Relaxed structures from a DFT study of Cu on Ge's site at the 30° Shockley partial in Ge (Fd-3m)

They can include metastable forms and reference structures, such as a clean host or a free molecule. Learned potentials proposed many of the starting structures, and made any amorphous part.

The defect in the dipole's cell (CuGe575, charge +1), relaxed in r2SCAN:
576
Lattice="21.4749 -19.7064 0.976 20.3655 19.7064 -0.8394 0 0 16.0607" pbc="T T T"
Ge 12.511 9.416 -0.331
Ge 28.77 10.257 -0.284
Ge 17.223 6.143 -0.161
Ge 26.496 6.965 -0.185
Ge 19.522 9.417 -0.153
Ge 26.469 9.417 -0.2
Ge 14.848 10.233 -0.219
Ge 21.842 10.233 -0.15
Ge 14.871 12.706 -0.201
Ge 24.163 13.514 -0.152
Ge 17.281 3.683 -0.088
Ge 24.252 3.684 -0.068
Ge 24.19 6.141 -0.132
Ge 19.545 6.956 -0.132
Ge 21.848 12.694 -0.124
Ge 17.209 13.518 -0.139
Ge 17.267 15.984 -0.065
Ge 24.201 15.973 -0.085
Ge 21.948 2.861 -0.043
Ge 19.606 16.809 -0.04
Ge 19.762 -0.415 0.095
Ge 15.204 0.403 0.08
Ge 22.066 0.403 0.077
Ge 19.899 -2.873 0.201
Ge 12.937 -0.428 0.156
Ge 12.972 -2.901 0.288
Ge 26.9 -2.872 0.287
Ge 29.328 -6.96 0.441
Ge 10.746 -6.3 0.457
Ge 10.739 -3.892 0.455
Ge 31.666 -3.628 0.496
Ge 8.407 -7.017 0.577
Ge 31.664 -6.116 0.551
Ge 6.137 -2.892 0.693
Ge 34.026 -2.838 0.868
Ge 6.202 -0.407 0.868
Ge 3.944 0.431 0.964
Ge 41.248 -0.421 1.076
Ge 38.944 0.416 1.119
Ge 4.227 2.888 1.198
Ge 34.219 -0.377 1.295
Ge 6.596 3.688 1.279
Ge 6.644 6.155 1.371
Ge 34.542 3.758 1.476
Ge 34.574 6.201 1.529
Ge 8.993 6.936 1.585
Ge 32.232 3.002 1.696
Ge 29.951 7.022 1.675
Ge 29.937 9.46 1.696
Ge 11.346 10.257 1.651
Ge 9.598 -0.651 1.792
Ge 11.434 2.809 1.755
Ge 13.755 3.667 1.837
Ge 13.71 6.133 1.751
Ge 27.663 6.159 1.814
Ge 16.039 6.955 1.829
Ge 16.026 9.421 1.803
Ge 18.353 10.236 1.849
Ge 25.31 10.23 1.817
Ge 25.309 12.681 1.838
Ge 18.462 2.861 1.945
Ge 25.418 2.867 1.945
Ge 27.709 3.702 1.875
Ge 20.713 6.136 1.886
Ge 23.026 6.953 1.876
Ge 23 9.411 1.855
Ge 18.368 12.701 1.874
Ge 20.694 13.519 1.89
Ge 23.068 16.809 1.943
Ge 20.775 3.677 1.953
Ge 20.746 15.98 1.962
Ge 16.296 -0.419 2.14
Ge 23.256 -0.417 2.087
Ge 30.068 -0.399 2.072
Ge 11.749 0.382 2.137
Ge 18.6 0.405 2.103
Ge 25.553 0.409 2.059
Ge 18.737 -16.822 2.174
Ge 21.065 -15.993 2.157
Ge 21.128 -13.531 2.244
Ge 21.076 -3.69 2.22
Ge 16.428 -2.878 2.231
Ge 23.39 -2.874 2.23
Ge 16.516 -12.695 2.299
Ge 23.456 -12.713 2.263
Ge 16.523 -10.241 2.331
Ge 23.478 -10.249 2.3
Ge 18.835 -9.423 2.294
Ge 18.815 -6.966 2.285
Ge 25.8 -6.972 2.334
Ge 14.175 -6.166 2.348
Ge 21.129 -6.149 2.277
Ge 14.132 -3.709 2.293
Ge 28.09 -3.686 2.341
Ge 25.807 -9.437 2.351
Ge 28.128 -6.153 2.419
Ge 9.58 -3.008 2.43
Ge 30.41 -2.828 2.425
Ge 32.219 0.646 2.358
Ge 30.491 -10.285 2.519
Ge 11.894 -9.461 2.453
Ge 11.881 -7.02 2.476
Ge 32.843 -6.965 2.586
Ge 7.251 -6.213 2.604
Ge 7.273 -3.774 2.647
Ge 35.188 -6.169 2.775
Ge 7.574 0.378 2.795
Ge 35.234 -3.699 2.853
Ge 37.599 -2.898 2.93
Ge 2.816 -0.423 2.955
Ge 0.525 0.418 3.007
Ge 37.874 -0.437 3.142
Ge 35.616 0.403 3.218
Ge 7.796 2.825 3.269
Ge 35.686 2.886 3.429
Ge 10.173 6.078 3.628
Ge 33.427 7.01 3.56
Ge 10.169 3.582 3.687
Ge 31.1 3.885 3.688
Ge 31.088 6.294 3.689
Ge 12.508 6.932 3.732
Ge 12.513 9.416 3.687
Ge 28.783 10.247 3.732
Ge 26.503 6.97 3.83
Ge 26.475 9.423 3.815
Ge 14.849 10.235 3.798
Ge 14.871 12.708 3.821
Ge 14.952 2.852 3.89
Ge 28.871 2.892 3.881
Ge 17.275 3.675 3.931
Ge 17.217 6.137 3.856
Ge 24.199 6.14 3.884
Ge 19.54 6.953 3.884
Ge 19.521 9.416 3.86
Ge 21.841 10.235 3.864
Ge 21.853 12.697 3.887
Ge 17.209 13.516 3.886
Ge 24.172 13.517 3.86
Ge 24.22 15.978 3.923
Ge 21.954 2.862 3.974
Ge 24.257 3.682 3.95
Ge 17.265 15.979 3.965
Ge 19.601 16.807 3.985
Ge 19.804 -0.413 4.106
Ge 26.649 -0.414 4.118
Ge 15.083 0.399 4.13
Ge 22.104 0.406 4.094
Ge 28.913 0.42 4.059
Ge 22.206 -16.818 4.159
Ge 17.622 -15.982 4.21
Ge 24.548 -15.988 4.186
Ge 17.601 -3.694 4.24
Ge 19.906 -2.871 4.217
Ge 12.771 -0.454 4.234
Ge 17.666 -13.523 4.288
Ge 24.614 -13.526 4.274
Ge 19.981 -12.704 4.262
Ge 26.954 -12.716 4.343
Ge 19.994 -10.243 4.299
Ge 15.367 -9.424 4.349
Ge 22.313 -9.428 4.305
Ge 15.348 -6.972 4.343
Ge 22.297 -6.967 4.294
Ge 17.655 -6.151 4.293
Ge 24.619 -6.155 4.326
Ge 24.569 -3.695 4.262
Ge 12.974 -2.903 4.31
Ge 26.885 -2.865 4.308
Ge 13.066 -10.263 4.429
Ge 26.984 -10.246 4.372
Ge 29.324 -9.436 4.497
Ge 29.336 -6.952 4.452
Ge 10.7 -6.171 4.481
Ge 10.683 -3.708 4.487
Ge 31.687 -3.605 4.494
Ge 8.402 -7.012 4.596
Ge 31.674 -6.1 4.551
Ge 6.179 -2.921 4.697
Ge 6.391 -0.454 4.812
Ge 34.077 -2.859 4.861
Ge 4.085 0.41 4.926
Ge 32.312 0.642 4.928
Ge 41.227 -0.426 5.146
Ge 34.455 -0.422 5.212
Ge 38.945 0.417 5.208
Ge 4.246 2.878 5.2
Ge 6.609 3.679 5.273
Ge 6.652 6.149 5.375
Ge 34.585 3.778 5.462
Ge 34.59 6.215 5.543
Ge 32.291 2.996 5.598
Ge 8.998 6.936 5.593
Ge 29.953 7.025 5.736
Ge 29.94 9.462 5.732
Ge 11.343 10.267 5.663
Ge 11.401 2.792 5.784
Ge 13.699 6.12 5.771
Ge 27.663 6.16 5.834
Ge 16.031 6.945 5.846
Ge 16.024 9.412 5.816
Ge 25.308 10.227 5.832
Ge 13.737 3.648 5.857
Ge 27.714 3.704 5.888
Ge 20.715 6.138 5.9
Ge 23.028 6.954 5.889
Ge 22.998 9.411 5.87
Ge 18.354 10.228 5.864
Ge 18.375 12.692 5.888
Ge 25.303 12.678 5.858
Ge 20.7 13.515 5.903
Ge 30.288 -0.357 5.978
Ge 18.467 2.863 5.96
Ge 25.423 2.866 5.967
Ge 20.778 3.679 5.968
Ge 20.757 15.976 5.974
Ge 23.081 16.809 5.951
Ge 16.334 -0.42 6.11
Ge 23.248 -0.415 6.138
Ge 18.628 0.408 6.093
Ge 25.544 0.41 6.13
Ge 18.749 -16.815 6.203
Ge 21.071 -15.984 6.184
Ge 21.078 -3.688 6.239
Ge 16.433 -2.877 6.239
Ge 21.131 -13.523 6.264
Ge 16.53 -12.683 6.311
Ge 23.457 -12.702 6.282
Ge 16.529 -10.232 6.347
Ge 23.483 -10.238 6.317
Ge 18.84 -9.418 6.312
Ge 18.817 -6.961 6.305
Ge 25.813 -6.957 6.348
Ge 21.131 -6.146 6.296
Ge 14.138 -3.712 6.314
Ge 28.115 -3.66 6.35
Ge 23.391 -2.872 6.251
Ge 11.576 0.357 6.258
Ge 11.897 -9.461 6.441
Ge 25.814 -9.424 6.368
Ge 11.887 -7.024 6.44
Ge 14.181 -6.167 6.355
Ge 28.145 -6.133 6.429
Ge 30.449 -2.8 6.424
Ge 30.492 -10.284 6.532
Ge 32.836 -6.951 6.602
Ge 7.241 -6.214 6.626
Ge 9.547 -2.997 6.577
Ge 7.248 -3.778 6.695
Ge 35.183 -6.166 6.797
Ge 35.228 -3.696 6.884
Ge 2.894 -0.423 6.922
Ge 7.385 0.415 6.917
Ge 37.586 -2.889 6.955
Ge 0.607 0.418 6.99
Ge 9.525 -0.644 7.25
Ge 37.764 -0.418 7.2
Ge 35.477 0.454 7.291
Ge 7.759 2.847 7.302
Ge 35.657 2.922 7.459
Ge 10.162 6.082 7.646
Ge 33.436 7.014 7.577
Ge 10.15 3.589 7.708
Ge 31.167 3.716 7.688
Ge 31.139 6.176 7.693
Ge 12.501 6.934 7.746
Ge 12.51 9.418 7.698
Ge 28.768 10.263 7.743
Ge 26.497 6.964 7.847
Ge 26.471 9.416 7.829
Ge 14.85 10.226 7.811
Ge 14.876 12.696 7.829
Ge 14.964 2.852 7.902
Ge 28.886 2.895 7.89
Ge 17.28 3.684 7.944
Ge 17.223 6.144 7.871
Ge 24.192 6.14 7.9
Ge 19.544 6.957 7.899
Ge 19.522 9.417 7.878
Ge 21.841 10.234 7.881
Ge 21.848 12.694 7.907
Ge 17.214 13.512 7.894
Ge 24.162 13.515 7.879
Ge 24.2 15.974 7.946
Ge 29.142 0.452 8.033
Ge 21.952 2.861 7.991
Ge 24.256 3.682 7.967
Ge 17.276 15.975 7.972
Ge 19.614 16.807 7.994
Ge 19.772 -0.412 8.137
Ge 26.82 -0.402 8.11
Ge 15.201 0.403 8.111
Ge 22.079 0.405 8.129
Ge 22.227 -16.816 8.172
Ge 17.612 -15.982 8.233
Ge 24.564 -15.989 8.193
Ge 19.902 -2.869 8.235
Ge 12.934 -0.429 8.187
Ge 17.663 -13.521 8.308
Ge 24.623 -13.526 8.284
Ge 19.98 -12.702 8.281
Ge 19.999 -10.24 8.315
Ge 22.319 -9.422 8.321
Ge 22.309 -6.96 8.309
Ge 17.646 -6.147 8.311
Ge 24.632 -6.144 8.34
Ge 17.596 -3.689 8.257
Ge 24.59 -3.681 8.276
Ge 12.971 -2.9 8.318
Ge 26.917 -2.859 8.326
Ge 26.963 -12.722 8.353
Ge 13.053 -10.244 8.445
Ge 26.988 -10.249 8.385
Ge 15.364 -9.426 8.366
Ge 15.339 -6.973 8.361
Ge 29.325 -9.434 8.51
Ge 29.334 -6.948 8.468
Ge 10.746 -6.299 8.486
Ge 10.739 -3.891 8.485
Ge 31.675 -3.588 8.52
Ge 8.406 -7.012 8.605
Ge 31.666 -6.088 8.57
Ge 6.136 -2.891 8.724
Ge 34.054 -2.838 8.884
Ge 6.198 -0.406 8.899
Ge 3.939 0.43 8.997
Ge 41.292 -0.427 9.124
Ge 39.007 0.414 9.18
Ge 4.226 2.888 9.229
Ge 34.326 -0.39 9.292
Ge 6.596 3.688 9.309
Ge 6.643 6.154 9.401
Ge 34.567 3.776 9.514
Ge 34.592 6.214 9.566
Ge 8.993 6.936 9.614
Ge 32.266 3.016 9.744
Ge 29.959 7.027 9.697
Ge 29.94 9.464 9.718
Ge 11.342 10.265 9.677
Ge 9.595 -0.65 9.819
Ge 11.431 2.81 9.784
Ge 13.709 6.134 9.781
Ge 27.673 6.158 9.84
Ge 16.024 9.422 9.836
Ge 25.312 10.229 9.846
Ge 13.753 3.668 9.867
Ge 27.727 3.702 9.907
Ge 20.713 6.138 9.917
Ge 16.037 6.956 9.861
Ge 23.027 6.954 9.907
Ge 23 9.411 9.886
Ge 18.353 10.235 9.881
Ge 18.368 12.699 9.909
Ge 25.309 12.681 9.868
Ge 20.694 13.517 9.923
Ge 18.462 2.863 9.976
Ge 25.437 2.867 9.975
Ge 20.776 3.679 9.984
Ge 20.746 15.978 9.998
Ge 23.068 16.808 9.977
Ge 23.312 -0.407 10.13
Ge 30.225 -0.353 10.148
Ge 18.595 0.407 10.134
Ge 25.634 0.414 10.116
Ge 18.754 -16.819 10.217
Ge 21.076 -15.988 10.195
Ge 16.293 -0.419 10.171
Ge 11.745 0.383 10.166
Ge 21.135 -13.527 10.278
Ge 16.53 -12.681 10.332
Ge 23.461 -12.708 10.295
Ge 23.484 -10.243 10.332
Ge 18.843 -9.414 10.325
Ge 18.824 -6.957 10.315
Ge 21.138 -6.141 10.307
Ge 14.132 -3.708 10.323
Ge 21.087 -3.682 10.251
Ge 16.427 -2.876 10.261
Ge 23.404 -2.865 10.263
Ge 16.532 -10.23 10.362
Ge 25.814 -9.429 10.381
Ge 25.811 -6.961 10.364
Ge 14.175 -6.164 10.378
Ge 28.14 -6.139 10.449
Ge 28.123 -3.668 10.374
Ge 32.416 0.676 10.411
Ge 30.489 -10.284 10.547
Ge 11.896 -9.457 10.483
Ge 11.882 -7.017 10.506
Ge 9.579 -3.007 10.459
Ge 30.448 -2.806 10.477
Ge 32.835 -6.954 10.614
Ge 7.251 -6.213 10.635
Ge 7.272 -3.774 10.678
Ge 35.186 -6.179 10.799
Ge 7.572 0.378 10.826
Ge 35.235 -3.714 10.876
Ge 37.601 -2.903 10.96
Ge 2.824 -0.425 10.998
Ge 0.536 0.414 11.058
Ge 37.898 -0.447 11.182
Ge 35.633 0.371 11.262
Ge 7.796 2.825 11.3
Ge 35.669 2.861 11.474
Ge 33.43 7.017 11.592
Ge 10.168 3.582 11.717
Ge 31.123 3.907 11.738
Ge 10.172 6.078 11.658
Ge 31.094 6.309 11.71
Ge 12.51 9.419 11.714
Ge 12.507 6.934 11.76
Ge 26.477 9.421 11.843
Ge 14.846 10.237 11.831
Ge 28.787 10.243 11.76
Ge 14.95 2.853 11.919
Ge 28.897 2.912 11.912
Ge 17.216 6.139 11.886
Ge 24.203 6.141 11.911
Ge 19.539 6.954 11.914
Ge 26.51 6.968 11.857
Ge 19.521 9.416 11.892
Ge 21.841 10.234 11.895
Ge 14.864 12.712 11.854
Ge 21.854 12.696 11.919
Ge 17.204 13.515 11.919
Ge 24.173 13.515 11.891
Ge 21.96 2.864 12.001
Ge 17.273 3.677 11.961
Ge 24.264 3.682 11.977
Ge 17.257 15.979 12
Ge 24.221 15.976 11.956
Ge 19.594 16.805 12.018
Ge 19.808 -0.411 12.129
Ge 22.111 0.408 12.113
Ge 22.211 -16.819 12.197
Ge 17.605 -15.991 12.245
Ge 24.55 -15.99 12.221
Ge 19.908 -2.869 12.245
Ge 26.788 -0.391 12.18
Ge 15.078 0.4 12.158
Ge 29.106 0.459 12.183
Ge 17.663 -13.529 12.322
Ge 24.614 -13.528 12.306
Ge 19.979 -12.705 12.294
Ge 19.996 -10.242 12.329
Ge 22.317 -9.423 12.335
Ge 22.306 -6.96 12.324
Ge 17.657 -6.149 12.323
Ge 17.603 -3.692 12.269
Ge 24.591 -3.679 12.292
Ge 12.973 -2.902 12.34
Ge 26.919 -2.853 12.346
Ge 12.767 -0.454 12.263
Ge 26.954 -12.719 12.374
Ge 26.983 -10.25 12.403
Ge 15.369 -9.42 12.379
Ge 15.349 -6.968 12.373
Ge 24.631 -6.144 12.356
Ge 13.07 -10.257 12.459
Ge 29.32 -9.443 12.527
Ge 29.329 -6.962 12.483
Ge 10.7 -6.171 12.511
Ge 10.682 -3.707 12.517
Ge 8.403 -7.015 12.625
Ge 31.659 -6.112 12.588
Ge 31.676 -3.627 12.556
Ge 6.181 -2.923 12.73
Ge 6.396 -0.456 12.847
Cu 32.118 0.611 12.823
Ge 34.058 -2.89 12.869
Ge 4.091 0.408 12.963
Ge 34.198 -0.431 13.091
Ge 41.216 -0.429 13.191
Ge 4.249 2.877 13.233
Ge 38.924 0.41 13.255
Ge 6.61 3.678 13.305
Ge 6.652 6.148 13.406
Ge 34.478 3.723 13.482
Ge 32.19 2.831 13.62
Ge 34.564 6.177 13.57
Ge 8.998 6.933 13.625
Ge 11.342 10.26 13.695
Ge 11.401 2.793 13.815
Ge 13.698 6.122 13.8
Ge 29.956 7.02 13.765
Ge 16.022 9.415 13.848
Ge 29.939 9.458 13.763
Ge 13.736 3.65 13.887
Ge 27.719 3.706 13.918
Ge 20.716 6.139 13.928
Ge 27.663 6.161 13.865
Ge 16.03 6.947 13.877
Ge 23.029 6.954 13.916
Ge 22.999 9.41 13.899
Ge 18.353 10.229 13.895
Ge 25.311 10.225 13.861
Ge 18.373 12.693 13.919
Ge 25.304 12.676 13.888
Ge 20.699 13.515 13.934
Ge 18.467 2.864 13.987
Ge 25.427 2.871 13.996
Ge 20.779 3.68 13.994
Ge 20.755 15.976 14.004
Ge 23.08 16.808 13.982
Ge 16.331 -0.42 14.136
Ge 23.253 -0.416 14.15
Ge 18.624 0.408 14.113
Ge 25.552 0.413 14.134
Ge 18.738 -16.821 14.235
Ge 21.063 -15.988 14.216
Ge 30.485 -0.331 14.209
Ge 21.127 -13.527 14.296
Ge 16.505 -12.703 14.339
Ge 23.453 -12.706 14.313
Ge 23.48 -10.242 14.347
Ge 18.833 -9.427 14.342
Ge 18.814 -6.967 14.334
Ge 21.129 -6.15 14.325
Ge 14.137 -3.712 14.344
Ge 21.077 -3.69 14.266
Ge 16.432 -2.878 14.267
Ge 23.392 -2.873 14.276
Ge 11.577 0.357 14.289
Ge 16.519 -10.244 14.376
Ge 25.811 -9.431 14.398
Ge 25.81 -6.963 14.38
Ge 14.18 -6.168 14.385
Ge 28.124 -3.673 14.385
Ge 11.896 -9.463 14.472
Ge 11.885 -7.023 14.47
Ge 28.142 -6.145 14.462
Ge 30.452 -2.802 14.5
Ge 30.49 -10.287 14.563
Ge 32.829 -6.962 14.633
Ge 9.548 -2.997 14.608
Ge 7.244 -6.219 14.656
Ge 7.251 -3.782 14.727
Ge 35.169 -6.159 14.828
Ge 35.207 -3.683 14.916
Ge 7.391 0.415 14.949
Ge 37.562 -2.885 14.982
Ge 2.892 -0.424 14.956
Ge 0.602 0.417 15.025
Ge 37.634 -0.406 15.199
Ge 9.529 -0.645 15.283
Ge 35.273 0.442 15.251
Ge 7.762 2.847 15.334
Ge 35.601 2.899 15.469
Ge 33.42 7.003 15.601
Ge 10.152 3.589 15.74
Ge 31.154 3.711 15.684
Ge 10.164 6.082 15.678
Ge 31.123 6.169 15.734
Ge 12.503 6.932 15.778
Ge 14.965 2.853 15.931
Ge 28.874 2.892 15.931
Ge 29.052 0.431 16.043
Ge 26.752 -0.416 16.135
Ge 22.225 -16.818 16.201
Ge 24.563 -15.991 16.223
Ge 17.573 -16 16.254
Ge 17.645 -13.536 16.332
Ge 24.621 -13.529 16.314
Ge 19.966 -12.713 16.309
Ge 19.99 -10.25 16.345
Ge 22.3 -6.968 16.339
Ge 17.644 -6.152 16.34
Ge 17.593 -3.692 16.285
Ge 24.576 -3.692 16.304
Ge 26.961 -12.726 16.383
Ge 26.985 -10.254 16.416
Ge 15.359 -9.433 16.395
Ge 22.311 -9.431 16.351
Ge 15.335 -6.977 16.391
Ge 24.624 -6.154 16.37
Ge 13.048 -10.251 16.475
Ge 29.321 -9.443 16.542
